Relaxed point defects in NbAlSb (P4/nmm)

Each is one defect in a periodic cell, named by the atoms that it adds and removes. Nearby atoms may have rearranged, and its site needn't be the most stable one. Unless it was free, the lattice is the bulk crystal's, which may come from another functional.

One Nb vacancy (Al16Nb15Sb16), relaxed in r2SCAN:
47
Lattice="-7.5138 -7.5138 0 0 7.5138 8.3584 -15.0276 15.0276 16.7169" pbc="T T T"
Nb -6.575 -2.795 2.169
Nb -2.841 0.939 2.169
Sb -8.419 -4.73 3.042
Sb -4.697 -0.938 3.182
Sb -10.331 -2.818 5.184
Sb -6.575 0.939 5.241
Nb -8.445 -0.932 6.251
Nb -4.704 2.81 6.251
Al -12.206 0.939 8.38
Al -8.492 0.939 8.38
Al -10.335 2.823 8.38
Al -6.575 2.857 8.38
Al -8.458 4.699 8.38
Al -4.691 4.699 8.38
Al -6.575 6.571 8.38
Al -2.821 6.57 8.38
Nb -14.088 4.673 10.528
Nb -10.331 4.696 10.521
Nb -10.308 8.453 10.528
Nb -6.575 8.453 10.523
Sb -12.244 6.609 11.4
Sb -8.452 6.576 11.541
Sb -8.452 10.33 11.541
Sb -4.697 10.33 11.541
Sb -17.845 4.696 13.542
Sb -10.312 8.453 13.585
Sb -6.575 12.191 13.585
Sb -14.088 8.453 13.87
Nb -15.972 6.569 14.563
Nb -12.204 6.569 14.563
Nb -12.204 10.337 14.563
Nb -8.445 10.324 14.609
Al -19.684 8.453 16.738
Al -15.971 8.453 16.738
Al -17.842 10.337 16.738
Al -14.088 10.336 16.738
Al -15.972 12.207 16.738
Al -12.205 12.207 16.738
Al -14.088 14.049 16.738
Al -10.328 14.083 16.738
Nb -17.845 12.21 18.879
Sb -19.758 10.297 19.759
Sb -15.933 14.122 19.759
Sb -21.602 12.229 21.944
Sb -17.865 15.967 21.944
Nb -15.972 17.851 22.921
Nb -19.731 14.096 22.968

One Al vacancy (Al15Nb16Sb16), relaxed in r2SCAN:
47
Lattice="-7.5138 -7.5138 0 0 7.5138 8.3584 -15.0276 15.0276 16.7169" pbc="T T T"
Nb -6.572 -2.824 2.142
Nb -2.819 0.939 2.152
Sb -8.451 -4.694 3.134
Sb -4.696 -0.954 3.151
Sb -6.569 0.939 5.218
Sb -2.816 4.694 5.224
Nb -8.446 -0.937 6.216
Nb -4.696 2.838 6.202
Al -12.21 0.939 8.358
Al -8.44 0.939 8.363
Al -10.333 2.817 8.358
Al -6.542 2.785 8.358
Al -8.453 4.696 8.358
Al -4.696 4.683 8.354
Al -6.573 6.576 8.358
Al -2.819 6.576 8.358
Nb -14.086 4.703 10.5
Nb -10.334 4.703 10.5
Nb -10.311 8.453 10.515
Nb -6.573 8.453 10.511
Sb -15.969 2.82 11.493
Sb -12.21 6.58 11.499
Sb -8.455 6.573 11.493
Sb -4.696 10.346 11.509
Sb -17.843 4.698 13.582
Sb -14.103 8.453 13.566
Sb -10.317 8.453 13.566
Sb -6.577 12.208 13.582
Nb -15.973 6.577 14.575
Nb -12.21 6.576 14.565
Nb -12.21 10.33 14.565
Nb -8.446 10.329 14.575
Al -15.98 8.453 16.722
Al -17.878 10.299 16.717
Al -14.087 10.33 16.717
Al -15.967 12.21 16.717
Al -12.21 12.223 16.712
Al -14.056 14.121 16.717
Al -10.364 14.121 16.717
Nb -17.848 12.203 18.859
Nb -14.109 15.967 18.874
Sb -15.965 14.086 19.851
Sb -12.21 17.84 19.857
Sb -21.604 12.212 21.941
Sb -17.851 15.967 21.935
Nb -19.724 14.068 22.919
Nb -15.973 17.843 22.933

One Sb vacancy (Al16Nb16Sb15), relaxed in r2SCAN:
47
Lattice="-7.5138 -7.5138 0 0 7.5138 8.3584 -15.0276 15.0276 16.7169" pbc="T T T"
Nb -6.575 -2.818 2.136
Nb -2.818 0.939 2.136
Sb -4.698 -0.937 3.125
Sb -0.934 2.813 3.165
Sb -6.575 0.939 5.204
Sb -2.818 4.696 5.26
Nb -8.449 -0.935 6.216
Nb -4.7 2.814 6.216
Al -12.22 0.939 8.317
Al -6.575 6.585 8.317
Al -8.451 0.939 8.36
Al -10.335 2.821 8.353
Al -6.575 2.816 8.36
Al -8.456 4.699 8.353
Al -4.693 4.699 8.353
Al -2.821 6.571 8.353
Nb -14.088 4.696 10.494
Nb -10.331 4.696 10.503
Nb -10.331 8.453 10.494
Nb -6.575 8.453 10.499
Sb -15.965 2.816 11.484
Sb -12.212 2.816 11.484
Sb -12.215 6.579 11.523
Sb -8.451 6.577 11.484
Sb -14.088 4.713 13.599
Sb -10.348 8.453 13.599
Sb -10.331 12.21 13.618
Nb -15.989 6.552 14.562
Nb -12.187 6.552 14.562
Nb -8.449 10.327 14.574
Nb -12.187 10.354 14.562
Al -19.726 8.453 16.719
Al -15.957 8.453 16.675
Al -17.842 10.335 16.711
Al -14.088 10.321 16.675
Al -15.97 12.207 16.711
Al -12.207 12.207 16.711
Al -14.088 14.09 16.719
Al -10.328 14.085 16.711
Nb -17.845 12.21 18.861
Nb -14.088 15.967 18.886
Sb -15.962 14.093 19.881
Sb -12.215 17.84 19.881
Sb -17.829 15.967 21.957
Sb -14.088 19.707 21.957
Nb -19.728 14.092 22.933
Nb -15.989 17.868 22.921
